Relaxed surfaces of AgBaTbTe3 (Cmcm)

Miller indices refer to the conventional cell with roughly a = 4.5 Å, b = 15.1 Å, c = 11.5 Å. A slab's termination, or an adsorbate's site, needn't be the most stable one. Unless it was free, the lattice is the bulk crystal's, which may come from another functional.

A (010) slab (4 Ag, 4 Ba, 4 Tb and 12 Te atoms), relaxed in r2SCAN:
24
Lattice="4.5311 0 0 0 11.5055 0 0 0 30.7801" pbc="T T F"
Ba 0 8.629 8.597
Te 2.266 6.3 9.527
Te 2.266 10.958 9.527
Te 0 2.876 10.369
Ag 2.266 8.629 11.157
Tb 0 0.168 11.669
Tb 0 5.584 11.669
Ag 2.266 2.876 12.026
Te 0 8.629 12.743
Te 2.266 0.614 13.736
Te 2.266 5.139 13.736
Ba 0 2.876 15.386
Ba 2.266 8.629 15.394
Te 0 6.366 17.044
Te 0 10.892 17.044
Te 2.266 2.876 18.037
Ag 0 8.629 18.754
Tb 2.266 5.921 19.111
Tb 2.266 11.337 19.111
Ag 0 2.876 19.623
Te 2.266 8.629 20.411
Te 0 0.548 21.253
Te 0 5.205 21.253
Ba 2.266 2.876 22.184

A (010) slab with CO added as an adsorbate (8 Ag, 8 Ba, 1 C, 1 O, 8 Tb and 24 Te atoms), relaxed in r2SCAN with the first 24 atoms held:
50
Lattice="9.0622 0 0 0 11.5055 0 0 0 30.7801" pbc="T T F"
Ba 0 8.629 7.347
Ba 4.531 8.629 7.347
Te 2.266 6.3 8.277
Te 6.797 6.3 8.277
Te 2.266 10.958 8.277
Te 6.797 10.958 8.277
Te 0 2.876 9.119
Te 4.531 2.876 9.119
Ag 2.266 8.629 9.907
Ag 6.797 8.629 9.907
Tb 0 0.168 10.419
Tb 4.531 0.168 10.419
Tb 0 5.584 10.419
Tb 4.531 5.584 10.419
Ag 2.266 2.876 10.776
Ag 6.797 2.876 10.776
Te 0 8.629 11.493
Te 4.531 8.629 11.493
Te 2.266 0.614 12.486
Te 6.797 0.614 12.486
Te 2.266 5.139 12.486
Te 6.797 5.139 12.486
Ba 0 2.876 14.136
Ba 4.531 2.876 14.136
Ba 2.264 8.635 14.148
Ba 6.799 8.635 14.149
Te 0.001 6.358 15.801
Te 4.531 6.366 15.789
Te 0.001 10.89 15.804
Te 4.531 10.892 15.799
Te 2.262 2.875 16.796
Te 6.799 2.874 16.781
Ag 0.003 8.622 17.506
Ag 4.53 8.628 17.501
Tb 2.28 5.915 17.856
Tb 6.786 5.911 17.856
Tb 2.268 11.334 17.874
Tb 6.796 11.339 17.873
Ag 4.539 2.859 18.376
Ag 9.053 2.891 18.388
Te 2.268 8.619 19.164
Te 6.797 8.62 19.158
Te 4.533 0.538 20.007
Te 0 0.556 20.002
Te 4.533 5.199 19.993
Te 9.061 5.214 20.021
Ba 2.28 2.871 20.952
Ba 6.795 2.885 20.987
C 8.835 3.858 23.08
O 0.777 3.995 23.596

A (010) slab with CO added as an adsorbate (8 Ag, 8 Ba, 1 C, 1 O, 8 Tb and 24 Te atoms), relaxed in r2SCAN with the first 24 atoms held:
50
Lattice="9.0622 0 0 0 11.5055 0 0 0 30.7801" pbc="T T F"
Ba 0 8.629 7.347
Ba 4.531 8.629 7.347
Te 2.266 6.3 8.277
Te 6.797 6.3 8.277
Te 2.266 10.958 8.277
Te 6.797 10.958 8.277
Te 0 2.876 9.119
Te 4.531 2.876 9.119
Ag 2.266 8.629 9.907
Ag 6.797 8.629 9.907
Tb 0 0.168 10.419
Tb 4.531 0.168 10.419
Tb 0 5.584 10.419
Tb 4.531 5.584 10.419
Ag 2.266 2.876 10.776
Ag 6.797 2.876 10.776
Te 0 8.629 11.493
Te 4.531 8.629 11.493
Te 2.266 0.614 12.486
Te 6.797 0.614 12.486
Te 2.266 5.139 12.486
Te 6.797 5.139 12.486
Ba 0 2.876 14.136
Ba 4.531 2.876 14.136
Ba 2.265 8.649 14.147
Ba 6.797 8.649 14.145
Te 0.001 6.38 15.789
Te 4.531 6.38 15.789
Te 0 10.905 15.803
Te 4.531 10.906 15.803
Te 2.266 2.888 16.778
Te 6.797 2.892 16.808
Ag -0.001 8.638 17.504
Ag 4.532 8.638 17.503
Tb 6.797 5.94 17.847
Tb 2.266 5.928 17.858
Tb 6.797 11.349 17.873
Tb 2.265 11.354 17.873
Ag 0.017 2.878 18.386
Ag 4.514 2.878 18.387
Te 2.266 8.636 19.162
Te 6.797 8.637 19.164
Te -0.001 0.555 20.012
Te 4.532 0.555 20.012
Te -0.001 5.219 19.996
Te 4.532 5.219 19.996
Ba 6.796 2.884 20.932
Ba 2.266 2.896 20.984
C 2.263 5.411 22.757
O 2.263 6.445 23.206
